Relaxed surfaces of AgHf3Cu2 (P4/nmm)

Miller indices refer to the conventional cell with roughly a = 3.2 Å, c = 20.4 Å. A slab's termination, or an adsorbate's site, needn't be the most stable one. Unless it was free, the lattice is the bulk crystal's, which may come from another functional.

A (001) slab (2 Ag, 4 Cu and 6 Hf atoms, net moment 3.5 μB), relaxed in r2SCAN:
12
Lattice="3.2233 0 0 0 3.2233 0 0 0 33.7439" pbc="T T F"
Ag 2.418 2.418 7.434
Hf 0.806 0.806 9.314
Cu 2.418 2.418 10.957
Hf 0.806 0.806 12.531
Cu 2.418 2.418 14.118
Hf 0.806 0.806 15.828
Hf 2.418 2.418 17.916
Cu 0.806 0.806 19.626
Hf 2.418 2.418 21.213
Cu 0.806 0.806 22.787
Hf 2.418 2.418 24.43
Ag 0.806 0.806 26.31
